Relaxed structures from a DFT study of the fcc Cu(111) / 1 atomic plane of rock-salt TiN(001) / fcc Cu(111) junction

They can include metastable forms and reference structures, such as a clean host or a free molecule. Learned potentials proposed many of the starting structures, and made any amorphous part.

The stack (Cu50N3Ti3), relaxed in r2SCAN under constraints:
56
Lattice="4.3303 0 0 -2.1652 6.3302 0 0 0 35" pbc="T T F"
Cu 2.964 0 6.5
Cu 0.799 1.266 6.5
Cu 2.964 2.532 6.5
Cu 0.799 3.798 6.5
Cu -1.366 5.064 6.5
Cu 1.505 0 8.572
Cu 3.671 1.266 8.572
Cu 1.505 2.532 8.572
Cu -0.66 3.798 8.572
Cu 1.505 5.064 8.572
Cu 0.047 0.017 10.64
Cu 2.224 3.784 10.62
Cu 0.07 5.065 10.605
Cu 2.188 1.273 10.658
Cu 0.03 2.509 10.653
Cu 0.772 3.757 12.636
Cu -1.365 5.066 12.612
Cu 2.913 0.028 12.685
Cu 2.885 2.493 12.778
Cu 0.72 1.273 12.863
Cu 1.515 5.048 14.537
Cu -0.65 3.788 14.644
Cu -0.657 6.261 14.798
Cu 1.501 2.605 15.033
Cu 3.66 1.196 15.081
Ti 1.483 5.215 17.045
N 3.645 0.986 17.169
Ti -0.682 3.099 17.159
N 1.481 3.098 17.161
N -0.683 5.212 17.159
Ti 1.484 0.983 17.286
Cu -0.7 4.979 19.248
Cu 1.459 3.569 19.287
Cu 1.451 6.236 19.541
Cu -0.721 2.382 19.673
Cu 1.444 1.124 19.793
Cu 0.075 3.679 21.542
Cu 2.24 4.898 21.469
Cu 0.045 6.144 21.646
Cu -0.007 1.108 21.716
Cu 2.19 2.416 21.689
Cu 2.89 1.108 23.722
Cu 0.736 2.389 23.705
Cu 2.93 3.663 23.674
Cu 0.771 4.899 23.669
Cu -1.419 6.156 23.689
Cu 1.454 1.109 25.755
Cu -0.711 2.375 25.755
Cu 1.454 3.641 25.755
Cu -0.711 4.907 25.755
Cu 1.454 6.173 25.755
Cu -0.005 1.109 27.827
Cu 2.16 2.375 27.827
Cu -0.005 3.641 27.827
Cu 2.16 4.907 27.827
Cu -0.005 6.173 27.827

The stack (Cu50N3Ti3), relaxed in r2SCAN under constraints:
56
Lattice="4.3303 0 0 -2.1652 6.3302 0 0 0 35" pbc="T T F"
Cu 2.964 0 6.5
Cu 0.799 1.266 6.5
Cu 2.964 2.532 6.5
Cu 0.799 3.798 6.5
Cu -1.366 5.064 6.5
Cu 1.505 0 8.572
Cu 3.671 1.266 8.572
Cu 1.505 2.532 8.572
Cu -0.66 3.798 8.572
Cu 1.505 5.064 8.572
Cu 0.071 0.001 10.603
Cu 2.219 1.283 10.63
Cu 0.052 5.049 10.63
Cu 0.026 2.55 10.657
Cu 2.19 3.783 10.657
Cu 0.804 6.328 12.609
Cu 0.759 1.301 12.656
Cu -1.407 5.026 12.658
Cu 2.883 2.553 12.822
Cu 0.718 3.773 12.827
Cu -0.647 6.329 14.522
Cu 3.679 1.242 14.717
Cu 1.515 5.088 14.722
Cu 1.5 2.456 15.072
Cu -0.664 3.872 15.074
Ti -0.684 6.324 17.018
N 1.484 6.324 17.143
Ti -0.682 2.097 17.234
N 1.482 2.093 17.191
N -0.684 4.225 17.191
Ti 1.484 4.222 17.238
Cu 3.637 0.001 19.23
Cu 1.459 1.365 19.367
Cu -0.708 4.971 19.375
Cu -0.718 2.527 19.75
Cu 1.446 3.807 19.753
Cu 2.237 0.004 21.413
Cu 0.066 1.232 21.592
Cu 2.231 5.106 21.593
Cu 2.169 2.51 21.698
Cu 0.003 3.826 21.699
Cu 0.774 0.001 23.66
Cu 2.921 1.244 23.666
Cu 0.728 2.525 23.706
Cu 2.893 3.806 23.707
Cu 0.757 5.087 23.668
Cu 3.62 0.002 25.745
Cu 1.455 1.268 25.745
Cu -0.711 2.534 25.745
Cu 1.455 3.8 25.745
Cu -0.711 5.066 25.745
Cu 2.161 0.002 27.817
Cu -0.004 1.268 27.817
Cu 2.161 2.534 27.817
Cu -0.004 3.8 27.817
Cu 2.161 5.066 27.817

The stack (Cu50N3Ti3), relaxed in r2SCAN under constraints:
56
Lattice="4.3303 0 0 -2.1652 6.3302 0 0 0 35" pbc="T T F"
Cu 2.964 0 6.5
Cu 0.799 1.266 6.5
Cu 2.964 2.532 6.5
Cu 0.799 3.798 6.5
Cu -1.366 5.064 6.5
Cu 1.505 0 8.572
Cu 3.671 1.266 8.572
Cu 1.505 2.532 8.572
Cu -0.66 3.798 8.572
Cu 1.505 5.064 8.572
Cu 2.224 1.245 10.614
Cu 0.062 2.534 10.61
Cu 2.218 3.816 10.628
Cu -2.123 6.307 10.65
Cu 0.036 5.069 10.67
Cu 0.757 1.218 12.641
Cu 2.891 2.528 12.615
Cu 0.775 3.822 12.689
Cu 0.798 6.287 12.781
Cu -1.37 5.066 12.861
Cu 0.01 2.508 14.54
Cu 2.178 1.249 14.658
Cu 2.181 3.723 14.801
Cu 0.025 0.064 15.043
Cu 0.029 4.986 15.087
Ti 0.044 2.664 17.042
N 0.043 0.548 17.169
Ti 2.208 0.548 17.169
N 2.207 2.662 17.156
N 0.044 4.764 17.177
Ti 2.207 4.762 17.286
Cu 2.225 2.455 19.246
Cu 0.065 1.047 19.297
Cu 0.074 3.724 19.526
Cu 0.079 6.197 19.687
Cu 2.246 4.935 19.795
Cu -0.716 2.38 21.463
Cu 1.45 1.159 21.555
Cu 1.476 3.624 21.643
Cu -0.634 4.916 21.718
Cu 1.502 6.226 21.695
Cu 2.926 1.15 23.676
Cu 0.753 2.387 23.672
Cu 2.942 3.642 23.69
Cu 0.8 4.924 23.725
Cu -1.375 6.205 23.709
Cu 0.071 1.125 25.758
Cu 2.236 2.391 25.758
Cu 0.071 3.657 25.758
Cu 2.236 4.923 25.758
Cu 0.071 6.189 25.758
Cu 1.53 1.125 27.83
Cu -0.636 2.391 27.83
Cu 1.53 3.657 27.83
Cu -0.636 4.923 27.83
Cu 1.53 6.189 27.83

The stack (Cu50N3Ti3), relaxed in r2SCAN under constraints:
56
Lattice="4.3303 0 0 -2.1652 6.3302 0 0 0 35" pbc="T T F"
Cu 0.05 0.016 6.5
Cu 2.216 1.282 6.5
Cu 0.05 2.548 6.5
Cu 2.216 3.815 6.5
Cu 0.05 5.081 6.5
Cu 2.922 0.016 8.572
Cu 0.757 1.282 8.572
Cu 2.922 2.548 8.572
Cu 0.757 3.815 8.572
Cu -1.409 5.081 8.572
Cu 3.633 1.269 10.63
Cu 1.483 2.549 10.609
Cu -0.696 3.83 10.63
Cu 1.445 0.006 10.658
Cu 1.446 5.094 10.658
Cu 0.041 2.546 12.619
Cu 2.181 1.255 12.67
Cu 2.181 3.839 12.669
Cu -0.026 5.103 12.804
Cu 2.14 6.321 12.808
Cu 2.924 2.548 14.585
Cu 0.753 1.311 14.702
Cu 0.751 3.785 14.698
Cu 2.905 0.084 15.038
Cu -1.426 5.012 15.037
Ti 0.725 0.44 17.172
N 2.89 0.411 17.172
N 0.725 2.546 17.169
Ti 2.89 2.546 17.169
Ti 0.725 4.649 17.167
N -1.441 4.678 17.168
Cu 2.875 0.068 19.305
Cu -1.456 4.996 19.3
Cu 0.697 1.291 19.646
Cu 0.696 3.765 19.634
Cu 2.855 2.531 19.754
Cu 1.474 5.087 21.529
Cu -0.691 6.305 21.538
Cu 3.597 1.24 21.672
Cu 1.408 2.532 21.72
Cu -0.732 3.823 21.668
Cu 2.144 1.248 23.71
Cu -0.035 2.529 23.73
Cu 2.146 3.809 23.71
Cu 0.004 5.072 23.682
Cu 2.167 6.314 23.681
Cu 0.692 1.263 25.768
Cu 2.857 2.529 25.768
Cu 0.692 3.796 25.768
Cu -1.473 5.062 25.768
Cu 0.692 6.328 25.768
Cu 3.563 1.263 27.84
Cu 1.398 2.529 27.84
Cu -0.767 3.796 27.84
Cu 1.398 5.062 27.84
Cu -0.767 6.328 27.84

The stack (Cu50N3Ti3), relaxed in r2SCAN under constraints:
56
Lattice="4.3303 0 0 -2.1652 6.3302 0 0 0 35" pbc="T T F"
Cu 2.964 0 6.5
Cu 0.799 1.266 6.5
Cu 2.964 2.532 6.5
Cu 0.799 3.798 6.5
Cu -1.366 5.064 6.5
Cu 1.505 0 8.572
Cu 3.671 1.266 8.572
Cu 1.505 2.532 8.572
Cu -0.66 3.798 8.572
Cu 1.505 5.064 8.572
Cu 2.218 1.247 10.621
Cu 0.06 2.532 10.611
Cu 2.221 3.819 10.621
Cu 0.039 5.081 10.664
Cu -2.129 6.318 10.664
Cu 2.885 2.525 12.616
Cu 0.765 1.225 12.67
Cu 0.762 3.827 12.66
Cu -1.371 5.081 12.817
Cu 0.794 6.303 12.838
Cu -0.002 2.536 14.535
Cu 2.168 1.297 14.743
Cu 2.164 3.785 14.721
Cu 0.014 0.075 15.09
Cu 0.011 4.994 15.084
Ti 0.037 2.519 17.029
N 0.028 0.421 17.213
N 2.194 2.517 17.158
N 0.028 4.618 17.206
Ti 2.2 4.62 17.249
Ti 2.201 0.417 17.256
Cu 2.182 2.526 19.246
Cu 0.003 1.162 19.381
Cu 0.005 3.889 19.381
Cu 2.158 0.002 19.772
Cu 2.159 5.051 19.766
Cu 0.778 2.523 21.428
Cu 2.944 1.294 21.616
Cu 2.941 3.752 21.61
Cu 0.723 0.016 21.723
Cu 0.721 5.03 21.718
Cu 2.212 0.007 23.733
Cu 0.033 1.285 23.707
Cu 2.183 2.528 23.666
Cu 0.033 3.771 23.704
Cu 2.212 5.048 23.732
Cu 1.492 1.265 25.773
Cu -0.674 2.531 25.773
Cu 1.492 3.797 25.773
Cu -0.674 5.063 25.773
Cu 1.492 6.329 25.773
Cu 2.95 1.265 27.844
Cu 0.785 2.531 27.844
Cu 2.95 3.797 27.844
Cu 0.785 5.063 27.844
Cu -1.38 6.329 27.844

The stack (Cu49N3Ti3), relaxed in r2SCAN under constraints:
55
Lattice="4.3303 0 0 -2.1652 6.3302 0 0 0 35" pbc="T T F"
Cu 2.964 0 6.5
Cu 0.799 1.266 6.5
Cu 2.964 2.532 6.5
Cu 0.799 3.798 6.5
Cu -1.366 5.064 6.5
Cu 1.505 0 8.572
Cu 3.671 1.266 8.572
Cu 1.505 2.532 8.572
Cu -0.66 3.798 8.572
Cu 1.505 5.064 8.572
Cu 0.069 0.009 10.609
Cu 0.069 5.066 10.609
Cu 2.206 1.295 10.651
Cu 0.023 2.539 10.654
Cu 2.206 3.782 10.653
Cu 2.962 0.039 12.621
Cu -1.365 5.045 12.624
Cu 0.728 1.311 12.713
Cu 0.73 3.772 12.716
Cu 2.902 2.539 12.907
Cu 1.511 0.033 14.558
Cu 1.511 5.072 14.551
Cu 3.664 1.214 15.039
Cu 1.481 2.557 15.022
Cu -0.666 3.891 15.021
Ti 1.493 0.454 17.035
Ti 1.493 4.701 17.03
N 3.657 0.489 17.124
N -0.674 4.67 17.128
Ti -0.671 2.58 17.432
N 1.492 2.581 17.584
Cu 3.646 0.101 19.168
Cu -0.685 5.076 19.172
Cu 1.486 1.402 19.384
Cu 1.482 3.789 19.393
Cu 2.146 0.053 21.274
Cu -0.05 1.353 21.286
Cu -0.049 3.849 21.296
Cu 2.147 5.147 21.277
Cu 2.15 2.598 21.409
Cu 0.674 0.069 23.37
Cu 2.843 1.321 23.396
Cu 0.661 2.602 23.394
Cu 2.843 3.885 23.397
Cu 0.674 5.138 23.372
Cu 3.545 0.076 25.449
Cu 1.379 1.342 25.449
Cu -0.786 2.608 25.449
Cu 1.379 3.874 25.449
Cu -0.786 5.14 25.449
Cu 2.086 0.076 27.521
Cu -0.079 1.342 27.521
Cu 2.086 2.608 27.521
Cu -0.08 3.874 27.521
Cu 2.086 5.14 27.521

The stack (Cu49N3Ti3), relaxed in r2SCAN under constraints:
55
Lattice="4.3303 0 0 -2.1652 6.3302 0 0 0 35" pbc="T T F"
Cu 2.241 1.191 6.5
Cu 0.075 2.457 6.5
Cu 2.241 3.723 6.5
Cu 0.075 4.989 6.5
Cu -2.09 6.255 6.5
Cu 0.782 1.191 8.572
Cu 2.947 2.457 8.572
Cu 0.782 3.723 8.572
Cu -1.384 4.989 8.572
Cu 0.782 6.255 8.572
Cu 3.648 1.209 10.623
Cu 1.483 4.973 10.623
Cu -0.665 6.256 10.623
Cu 1.486 2.461 10.652
Cu -0.68 3.721 10.651
Cu 2.176 6.257 12.604
Cu 2.208 1.172 12.728
Cu 0.043 5.007 12.724
Cu 0.013 2.47 12.752
Cu 2.178 3.708 12.75
Cu 0.671 1.113 14.634
Cu -1.494 5.07 14.628
Cu 2.838 2.417 14.857
Cu 0.673 3.768 14.855
N -1.504 6.261 16.419
Ti 0.662 6.261 16.691
N 2.828 2.054 16.916
N 0.662 4.14 16.909
Ti 0.661 2.055 16.971
Ti 2.826 4.138 16.961
Cu 2.823 2.44 19.091
Cu 0.659 3.833 19.068
Cu 0.649 1.213 19.407
Cu -1.514 5.069 19.384
Cu 0.642 6.302 19.367
Cu 1.409 2.537 21.295
Cu -0.755 3.744 21.284
Cu 3.527 1.249 21.386
Cu 1.366 5.027 21.378
Cu -0.796 6.302 21.435
Cu 2.084 1.25 23.439
Cu -0.062 2.509 23.411
Cu 2.105 3.763 23.41
Cu -0.079 5.021 23.435
Cu 2.075 6.3 23.446
Cu 0.631 1.237 25.492
Cu 2.796 2.503 25.492
Cu 0.631 3.769 25.492
Cu -1.534 5.035 25.492
Cu 0.631 6.301 25.492
Cu 3.503 1.237 27.564
Cu 1.338 2.503 27.564
Cu -0.828 3.769 27.564
Cu 1.338 5.035 27.564
Cu -0.828 6.301 27.564

The stack (Cu48N3Ti3), relaxed in r2SCAN under constraints:
54
Lattice="4.3303 0 0 -2.1652 6.3302 0 0 0 35" pbc="T T F"
Cu 2.964 0 6.5
Cu 0.799 1.266 6.5
Cu 2.964 2.532 6.5
Cu 0.799 3.798 6.5
Cu -1.366 5.064 6.5
Cu 1.505 0 8.572
Cu 3.671 1.266 8.572
Cu 1.505 2.532 8.572
Cu -0.66 3.798 8.572
Cu 1.505 5.064 8.572
Cu 0.053 0.013 10.626
Cu 2.211 3.783 10.636
Cu 0.067 5.064 10.603
Cu 2.19 1.285 10.658
Cu 0.019 2.521 10.658
Cu 2.923 0.034 12.648
Cu -1.361 5.058 12.615
Cu 0.742 3.756 12.671
Cu 0.713 1.284 12.792
Cu 2.877 2.516 12.846
Cu 1.511 5.06 14.515
Cu -0.657 6.328 14.698
Cu -0.658 3.828 14.785
Cu 3.662 1.196 15.051
Cu 1.495 2.577 15.096
Ti 1.476 4.963 16.968
N -0.689 4.955 17.087
Ti 1.475 0.744 17.22
N 3.644 0.75 17.293
Ti -0.69 2.85 17.26
N 1.477 2.846 17.302
Cu -0.686 4.973 19.088
Cu 3.635 0.124 19.168
Cu 1.472 3.491 19.173
Cu 0.003 3.695 21.109
Cu 2.159 4.976 21.074
Cu 0.003 6.256 21.108
Cu 0.066 1.213 21.15
Cu 2.232 2.408 21.155
Cu 2.9 1.166 23.201
Cu 0.734 2.453 23.2
Cu 2.891 3.72 23.193
Cu 0.722 4.975 23.194
Cu -1.439 6.23 23.191
Cu 1.431 1.178 25.257
Cu -0.734 2.444 25.257
Cu 1.431 3.71 25.257
Cu -0.734 4.976 25.257
Cu 1.431 6.242 25.257
Cu -0.028 1.178 27.329
Cu 2.137 2.444 27.329
Cu -0.028 3.71 27.329
Cu 2.137 4.976 27.329
Cu -0.028 6.242 27.329

One of the parted halves (Cu25N3Ti3), relaxed in r2SCAN with the first 10 atoms held:
31
Lattice="4.3303 0 0 -2.1652 6.3302 0 0 0 35" pbc="T T F"
Cu 2.964 0 6.5
Cu 0.799 1.266 6.5
Cu 2.964 2.532 6.5
Cu 0.799 3.798 6.5
Cu -1.366 5.064 6.5
Cu 1.505 0 8.572
Cu 3.671 1.266 8.572
Cu 1.505 2.532 8.572
Cu -0.66 3.798 8.572
Cu 1.505 5.064 8.572
Cu 0.069 0 10.602
Cu 2.219 1.279 10.628
Cu 0.051 5.05 10.631
Cu 0.026 2.546 10.658
Cu 2.189 3.787 10.656
Cu 0.804 6.326 12.617
Cu 0.767 1.291 12.657
Cu -1.403 5.032 12.665
Cu 2.884 2.554 12.801
Cu 0.718 3.772 12.82
Cu -0.649 6.327 14.555
Cu 3.676 1.255 14.699
Cu 1.512 5.083 14.727
Cu 1.501 2.446 15.088
Cu -0.664 3.874 15.1
Ti -0.689 6.296 17.022
Ti -0.68 2.071 17.135
Ti 1.484 4.195 17.149
N 1.487 2.09 17.245
N -0.677 4.176 17.256
N 1.493 6.295 17.264

One of the parted halves (Cu25), relaxed in r2SCAN with the first 10 atoms held:
25
Lattice="4.3303 0 0 -2.1652 6.3302 0 0 0 35" pbc="T T F"
Cu 3.62 0.002 25.745
Cu 1.455 1.268 25.745
Cu -0.711 2.534 25.745
Cu 1.455 3.8 25.745
Cu -0.711 5.066 25.745
Cu 2.161 0.002 27.817
Cu -0.004 1.268 27.817
Cu 2.161 2.534 27.817
Cu -0.004 3.8 27.817
Cu 2.161 5.066 27.817
Cu 3.663 0.009 19.565
Cu 1.497 1.275 19.564
Cu -0.667 2.541 19.564
Cu 1.498 3.807 19.566
Cu -0.667 5.073 19.565
Cu 2.207 0.007 21.614
Cu 0.042 1.273 21.614
Cu 2.208 2.539 21.614
Cu 0.042 3.805 21.615
Cu 2.207 5.071 21.615
Cu 0.748 0.004 23.68
Cu 2.913 1.271 23.68
Cu 0.749 2.536 23.681
Cu 2.915 3.802 23.68
Cu 0.749 5.068 23.68
